Relaxed structures from a DFT study of P on Al's site at the coherent twin boundary on (111) in Al (Fm-3m)

They can include metastable forms, forms that only their symmetry keeps from distorting, and reference structures, such as a clean host or a free molecule. Many lattices were held, and may come from another functional. Learned potentials proposed many of the starting structures, and made any amorphous part.

A periodic cell with the fault and a point defect at one site (191 Al and 1 P atoms), relaxed in r2SCAN:
192
Lattice="8.4618 -4.8854 0 0 9.7708 0 0 0 36.9409" pbc="T T T"
Al 5.637 -3.251 2.261
Al 1.411 -0.799 2.261
Al 4.223 -0.801 2.261
Al 7.048 -0.81 2.262
Al 0.004 1.632 2.262
P 2.822 1.643 2.259
Al 5.628 1.632 2.262
Al 8.458 1.635 2.261
Al 1.411 4.069 2.261
Al 4.221 4.069 2.261
Al 7.046 4.075 2.262
Al 2.816 6.52 2.261
Al 2.817 -1.61 4.555
Al 5.642 -1.625 4.559
Al 1.41 0.82 4.551
Al 4.225 0.82 4.552
Al 7.05 0.814 4.559
Al 0.009 3.253 4.555
Al 2.818 3.257 4.552
Al 5.625 3.253 4.556
Al 8.454 3.26 4.559
Al 1.409 5.706 4.559
Al 4.225 5.707 4.559
Al 7.046 5.699 4.559
Al 0 0.004 6.85
Al 4.227 -2.438 6.858
Al 7.052 -2.441 6.858
Al 2.818 0.006 6.861
Al 5.636 0.003 6.851
Al 1.411 2.443 6.861
Al 4.225 2.443 6.861
Al 7.046 2.444 6.858
Al -0.001 4.885 6.858
Al 2.818 4.884 6.85
Al 5.637 4.885 6.858
Al 1.409 7.333 6.858
Al 5.639 -3.257 9.18
Al 8.459 -3.258 9.182
Al 4.23 -0.814 9.182
Al 7.05 -0.814 9.183
Al 2.819 1.629 9.187
Al 5.64 1.627 9.182
Al 8.46 1.629 9.18
Al 1.409 4.072 9.182
Al 4.228 4.072 9.182
Al 7.05 4.071 9.183
Al 2.819 6.514 9.183
Al 1.407 8.957 9.181
Al 4.231 -2.443 11.507
Al 7.051 -2.445 11.507
Al 2.82 -0.002 11.505
Al 5.641 -0.002 11.505
Al 1.408 2.443 11.505
Al 4.231 2.443 11.505
Al 7.05 2.441 11.507
Al 0 4.885 11.507
Al 2.82 4.886 11.505
Al 5.639 4.885 11.507
Al 8.46 4.884 11.505
Al 1.409 7.328 11.507
Al 5.642 -1.631 13.811
Al 8.46 -1.629 13.809
Al 1.408 0.812 13.808
Al 4.232 0.812 13.808
Al 7.053 0.813 13.811
Al 2.82 3.257 13.808
Al 5.642 3.256 13.809
Al 8.46 3.254 13.811
Al 1.409 5.7 13.811
Al 4.231 5.7 13.811
Al 7.049 5.698 13.811
Al 2.82 8.139 13.809
Al 8.46 -3.258 16.117
Al 4.231 -0.817 16.117
Al 7.051 -0.816 16.117
Al 2.82 1.627 16.118
Al 5.642 1.627 16.117
Al 1.409 4.07 16.117
Al 4.231 4.07 16.117
Al 7.051 4.07 16.117
Al 0 6.512 16.116
Al 2.82 6.512 16.117
Al 5.641 6.512 16.116
Al 1.41 8.954 16.117
Al 7.051 -2.444 18.423
Al 2.82 -0.001 18.425
Al 5.642 -0.001 18.423
Al 1.41 2.441 18.425
Al 4.23 2.441 18.425
Al 7.052 2.442 18.423
Al -0.001 4.885 18.423
Al 2.82 4.885 18.423
Al 5.641 4.885 18.423
Al 8.461 4.884 18.423
Al 1.41 7.327 18.423
Al 4.231 7.327 18.423
Al 2.82 -1.629 20.729
Al 5.641 -1.629 20.729
Al 1.409 0.814 20.73
Al 4.231 0.814 20.73
Al 7.051 0.814 20.729
Al -0.001 3.257 20.729
Al 2.82 3.257 20.73
Al 5.641 3.257 20.729
Al 8.461 3.256 20.729
Al 1.409 5.7 20.729
Al 4.23 5.7 20.729
Al 7.05 5.699 20.729
Al 5.64 -3.256 23.038
Al 8.46 -3.256 23.038
Al 1.409 -0.814 23.038
Al 4.23 -0.814 23.038
Al 7.051 -0.814 23.038
Al 2.82 1.629 23.037
Al 5.641 1.629 23.038
Al 8.461 1.629 23.038
Al 1.409 4.072 23.038
Al 4.23 4.072 23.038
Al 7.05 4.072 23.038
Al 2.82 6.515 23.038
Al 8.459 -4.885 25.342
Al 4.23 -2.442 25.342
Al 7.049 -2.442 25.342
Al 2.819 0.002 25.342
Al 5.641 0.001 25.343
Al 8.46 0.003 25.342
Al 1.409 2.444 25.342
Al 4.229 2.444 25.342
Al 7.051 2.444 25.342
Al 2.819 4.888 25.342
Al 5.64 4.888 25.342
Al 1.408 7.329 25.342
Al 7.048 -4.068 27.665
Al 2.818 -1.626 27.666
Al 5.639 -1.626 27.665
Al 8.459 -1.625 27.666
Al 1.405 0.816 27.668
Al 4.23 0.816 27.668
Al 7.05 0.818 27.665
Al 2.818 3.262 27.668
Al 5.639 3.26 27.666
Al 8.459 3.259 27.665
Al 1.407 5.704 27.665
Al 4.229 5.704 27.665
Al 8.457 -4.881 29.994
Al 4.227 -2.438 29.99
Al 7.048 -2.438 29.99
Al 2.817 0.004 29.991
Al 5.639 0.004 29.994
Al 8.458 0.004 29.99
Al 1.406 2.448 29.991
Al 4.228 2.448 29.991
Al 7.048 2.447 29.99
Al 2.817 4.892 29.994
Al 5.637 4.89 29.99
Al 1.407 7.333 29.99
Al 5.637 -3.251 32.297
Al 8.457 -3.252 32.295
Al 1.406 -0.809 32.295
Al 4.227 -0.809 32.295
Al 7.047 -0.808 32.293
Al 2.816 1.634 32.289
Al 5.637 1.634 32.295
Al 8.458 1.634 32.297
Al 1.406 4.077 32.295
Al 4.227 4.077 32.295
Al 7.048 4.077 32.293
Al 2.816 6.519 32.293
Al 7.05 -4.065 34.604
Al 2.816 -1.62 34.613
Al 5.635 -1.62 34.604
Al 8.459 -1.624 34.612
Al 1.409 0.822 34.601
Al 4.223 0.822 34.601
Al 7.044 0.821 34.604
Al 2.816 3.259 34.601
Al 5.634 3.262 34.612
Al 8.459 3.266 34.604
Al 1.407 5.703 34.604
Al 4.225 5.703 34.604
Al 4.225 -2.44 36.905
Al 7.045 -2.434 36.905
Al 0.007 0.013 36.909
Al 2.816 0.011 36.913
Al 5.625 0.013 36.909
Al 8.454 0.006 36.905
Al 1.41 2.446 36.912
Al 4.222 2.446 36.911
Al 7.049 2.451 36.905
Al 2.816 4.878 36.909
Al 5.64 4.891 36.906
Al 1.407 7.331 36.905

A periodic cell with the fault and a point defect at one site (191 Al and 1 P atoms), relaxed in r2SCAN:
192
Lattice="8.4618 -4.8854 0 0 9.7708 0 0 0 36.9409" pbc="T T T"
Al 5.653 -3.261 2.248
Al 8.46 -3.259 2.244
Al 1.404 -0.808 2.244
Al 2.806 1.624 2.248
Al 8.461 1.646 2.248
Al 7.056 4.077 2.244
Al 4.232 -0.815 2.251
Al 7.052 -0.807 2.252
Al 5.635 1.631 2.251
Al 1.408 4.079 2.251
Al 4.227 4.071 2.251
Al 2.823 6.517 2.251
Al 2.819 -1.626 4.548
Al -0.001 3.257 4.548
Al 5.642 3.259 4.548
Al 7.054 -4.071 4.558
Al 5.643 -1.63 4.557
Al 1.407 0.814 4.559
Al 4.227 0.815 4.557
Al 7.052 0.819 4.557
Al 2.818 3.256 4.557
Al 1.408 5.704 4.557
Al 4.234 5.701 4.557
Al 0 8.147 4.558
Al 4.232 -2.443 6.863
Al 7.051 -2.441 6.861
Al 0 0 6.865
Al 2.822 0 6.861
Al 5.641 0 6.859
Al 1.411 2.445 6.861
Al 4.23 2.443 6.863
Al 7.05 2.442 6.861
Al 0 4.886 6.863
Al 2.821 4.886 6.859
Al 5.64 4.885 6.861
Al 1.411 7.327 6.861
Al 5.64 -3.257 9.183
Al 1.412 -0.816 9.185
Al 4.232 -0.816 9.186
Al 7.052 -0.814 9.186
Al 0 1.629 9.185
Al 2.822 1.628 9.183
Al 5.641 1.627 9.186
Al 1.41 4.071 9.186
Al 4.23 4.07 9.186
Al 7.05 4.069 9.185
Al 0 6.511 9.183
Al 2.822 6.513 9.186
Al 7.051 -2.443 11.51
Al 2.822 -0.001 11.51
Al 5.642 -0.001 11.51
Al 1.412 2.442 11.51
Al 4.231 2.441 11.509
Al 7.052 2.44 11.51
Al 0 4.884 11.509
Al 2.821 4.884 11.51
Al 5.64 4.884 11.51
Al 1.411 7.326 11.51
Al 4.232 7.327 11.509
Al 0 9.77 11.506
Al 5.641 -1.63 13.812
Al 1.411 0.813 13.812
Al 4.232 0.813 13.812
Al 7.052 0.812 13.812
Al 0.001 3.257 13.811
Al 2.822 3.256 13.812
Al 5.641 3.255 13.811
Al 1.411 5.697 13.812
Al 4.231 5.699 13.812
Al 7.052 5.698 13.812
Al 0.001 8.141 13.812
Al 2.822 8.14 13.811
Al 5.641 -3.257 16.119
Al 1.411 -0.816 16.12
Al 4.231 -0.815 16.119
Al 7.052 -0.815 16.119
Al 0 1.628 16.12
Al 2.822 1.628 16.119
Al 5.642 1.627 16.119
Al 1.411 4.07 16.119
Al 4.231 4.07 16.119
Al 7.051 4.07 16.12
Al 0 6.512 16.119
Al 2.821 6.513 16.119
Al 4.231 -2.443 18.425
Al 7.051 -2.443 18.425
Al 0 0 18.425
Al 2.821 0 18.425
Al 5.641 0 18.425
Al 1.411 2.443 18.425
Al 4.231 2.442 18.425
Al 7.051 2.442 18.425
Al 0 4.885 18.425
Al 2.821 4.885 18.425
Al 5.641 4.885 18.425
Al 1.411 7.328 18.425
Al 7.05 -4.07 20.729
Al 2.821 -1.628 20.73
Al 5.641 -1.628 20.731
Al 1.411 0.815 20.729
Al 4.231 0.815 20.731
Al 7.051 0.815 20.731
Al 0 3.259 20.73
Al 2.82 3.258 20.731
Al 5.64 3.257 20.73
Al 1.41 5.7 20.731
Al 4.23 5.7 20.731
Al 0 8.142 20.729
Al 5.639 -3.254 23.039
Al 8.461 -3.255 23.038
Al 1.409 -0.812 23.038
Al 4.231 -0.813 23.039
Al 7.051 -0.812 23.039
Al 2.821 1.631 23.039
Al 5.639 1.63 23.039
Al 8.461 1.629 23.039
Al 1.409 4.074 23.039
Al 4.229 4.073 23.039
Al 7.051 4.073 23.038
Al 2.82 6.515 23.039
Al 8.46 -4.883 25.345
Al 4.229 -2.44 25.342
Al 7.05 -2.439 25.341
Al 2.82 0.003 25.341
Al 5.64 0.003 25.341
Al 8.46 0.002 25.342
Al 1.409 2.447 25.341
Al 4.23 2.446 25.342
Al 7.049 2.445 25.341
Al 2.819 4.888 25.341
Al 5.638 4.888 25.341
Al 1.41 7.33 25.341
Al 7.048 -4.066 27.667
Al 2.819 -1.625 27.668
Al 5.638 -1.624 27.666
Al 8.459 -1.623 27.668
Al 1.409 0.819 27.667
Al 4.229 0.819 27.666
Al 7.049 0.818 27.666
Al 2.819 3.262 27.666
Al 5.637 3.26 27.668
Al 8.459 3.26 27.667
Al 1.408 5.703 27.666
Al 4.228 5.705 27.666
Al 8.459 -4.88 29.987
Al 4.227 -2.437 29.99
Al 7.047 -2.436 29.991
Al 2.819 0.006 29.991
Al 5.638 0.005 29.993
Al 8.459 0.005 29.99
Al 1.408 2.45 29.991
Al 4.229 2.449 29.99
Al 7.048 2.447 29.991
Al 2.818 4.891 29.993
Al 5.636 4.891 29.991
Al 1.408 7.332 29.991
Al 5.639 -3.251 32.303
Al 8.459 -3.254 32.294
Al 1.404 -0.807 32.295
Al 4.224 -0.808 32.295
Al 7.05 -0.811 32.295
Al 2.816 1.634 32.304
Al 5.64 1.637 32.295
Al 8.459 1.636 32.304
Al 1.406 4.074 32.295
Al 4.231 4.077 32.295
Al 7.051 4.079 32.295
Al 2.815 6.522 32.295
Al 7.052 -4.067 34.606
Al 2.806 -1.616 34.604
Al 5.634 -1.622 34.6
Al 8.459 -1.637 34.604
Al 1.403 0.817 34.607
Al 4.231 0.823 34.601
Al 7.051 0.816 34.601
Al 2.822 3.263 34.601
Al 5.651 3.269 34.604
Al 8.459 3.268 34.608
Al 1.406 5.702 34.601
Al 4.225 5.708 34.601
Al 4.229 -2.439 36.896
Al 7.053 -2.444 36.896
P 0.002 0.001 36.886
Al 2.813 0.004 36.896
Al 5.639 0.005 36.896
Al 8.46 0.004 36.896
Al 1.404 2.44 36.897
Al 4.228 2.447 36.896
Al 7.052 2.453 36.897
Al 2.819 4.89 36.896
Al 5.647 4.89 36.896
Al 1.405 7.339 36.897
